Relaxed point defects in ReTeSeCl4 (I-4)

Each is one defect in a periodic cell, named by the atoms that it adds and removes. Nearby atoms may have rearranged, and its site needn't be the most stable one. Unless it was free, the lattice is the bulk crystal's, which may come from another functional.

Cl in place of one Se atom (Cl33Re8Se7Te8, charge -3), loosely relaxed in r2SCAN+rVV10:
56
Lattice="10.7931 0 0 0 -10.7931 0 0 0 -13.2941" pbc="T T T"
Cl 6.7 -7.9 -12.906
Cl 4.182 -2.917 -12.945
Re 10.508 -1.412 -12.361
Re 0.176 -9.582 -12.165
Cl 10.01 -7.285 -12.174
Cl 0.815 -3.655 -12.146
Se 8.731 -10.517 -11.962
Se 1.921 -0.436 -11.933
Te 1.899 -7.634 -11.693
Te 8.862 -3.463 -11.664
Cl 6.78 -2.457 -11.018
Cl 3.923 -8.714 -10.857
Cl 6.919 -6.018 -10.06
Cl 3.827 -4.751 -10.091
Cl 10.223 -1.776 -9.878
Cl 0.228 -9.297 -9.663
Cl 7.127 -9.556 -8.942
Cl 3.541 -1.122 -8.923
Te 2.278 -3.098 -8.484
Te 8.452 -7.647 -8.41
Se 4.794 -7.282 -7.951
Se 5.93 -3.427 -7.971
Cl 1.741 -5.816 -7.907
Cl 8.978 -4.88 -7.847
Re 6.662 -5.732 -7.612
Re 4.057 -4.973 -7.636
Cl 2.162 -9.367 -6.8
Cl 8.406 -1.2 -6.821
Cl 1.214 -2.242 -6.545
Cl 9.374 -8.517 -6.417
Re 4.967 -6.643 -5.613
Re 5.728 -4.034 -5.629
Cl 5.815 -8.947 -5.363
Cl 4.823 -1.73 -5.408
Se 7.282 -5.902 -5.258
Se 3.428 -4.766 -5.294
Te 2.979 -8.344 -4.81
Te 7.578 -2.184 -4.82
Cl 1.101 -6.938 -4.512
Cl 9.547 -3.408 -4.375
Cl 1.763 -0.658 -3.491
Cl 9.257 -10.254 -3.446
Cl 4.688 -6.888 -3.172
Cl 5.976 -3.785 -3.182
Cl 9.276 -6.476 -2.833
Cl 2.135 -4.058 -2.269
Cl 1.005 -8.806 -1.941
Te 3.254 -2.009 -1.652
Te 7.884 -8.563 -1.612
Se 10.464 -1.925 -1.439
Cl 7.355 -1.156 -1.229
Cl 3.736 -10.155 -1.15
Re 9.396 -10.573 -0.994
Re 1.329 -0.159 -0.999
Cl 8.09 -4.531 -0.327
Cl 3.148 -6.619 -0.223

Cl in place of one Se atom (Cl33Re8Se7Te8, charge -2, atomic moments summing to 0.9 μB), loosely relaxed in r2SCAN+rVV10:
56
Lattice="10.7931 0 0 0 -10.7931 0 0 0 -13.2941" pbc="T T T"
Cl 3.002 -6.383 -13.288
Cl 4.181 -2.945 -13.178
Cl 6.765 -7.76 -13.104
Re 0.217 -9.422 -12.433
Cl 10.1 -7.125 -12.331
Re 10.525 -1.318 -12.316
Se 8.794 -10.372 -12
Cl 0.796 -3.559 -11.992
Se 1.951 -0.322 -12.034
Te 1.934 -7.48 -11.499
Te 8.807 -3.278 -11.516
Cl 6.733 -2.201 -10.975
Cl 3.97 -8.606 -10.838
Cl 3.822 -4.801 -10.069
Cl 0.344 -9.18 -9.956
Cl 6.974 -5.95 -10.041
Cl 10.29 -1.54 -9.835
Cl 3.378 -1.273 -8.992
Cl 7.353 -9.476 -8.947
Te 8.57 -7.517 -8.381
Te 2.176 -3.248 -8.444
Se 4.897 -7.323 -7.95
Cl 1.78 -6.016 -7.874
Se 5.861 -3.426 -7.933
Cl 8.975 -4.745 -7.802
Re 6.695 -5.7 -7.586
Re 4.053 -5.053 -7.613
Cl 2.362 -9.548 -6.849
Cl 8.281 -1.15 -6.745
Cl 1.161 -2.373 -6.494
Cl 9.539 -8.411 -6.422
Re 5.03 -6.706 -5.607
Re 5.679 -4.066 -5.595
Cl 5.987 -8.979 -5.386
Cl 4.699 -1.797 -5.365
Se 3.403 -4.905 -5.275
Se 7.304 -5.867 -5.232
Te 3.183 -8.57 -4.841
Te 7.464 -2.161 -4.757
Cl 1.227 -7.333 -4.37
Cl 9.457 -3.358 -4.304
Cl 1.496 -0.456 -3.569
Cl 9.197 -10.36 -3.475
Cl 4.744 -6.997 -3.168
Cl 5.919 -3.846 -3.146
Cl 9.135 -6.598 -2.53
Cl 1.972 -4.194 -2.352
Te 3.133 -2.127 -1.848
Te 7.839 -8.688 -1.75
Cl 3.733 -10.308 -1.363
Se 10.377 -2.061 -1.351
Cl 0.982 -8.69 -1.348
Cl 7.25 -1.167 -1.244
Re 1.298 -0.345 -1.094
Re 9.333 -10.68 -1.017
Cl 8.019 -4.469 -0.092
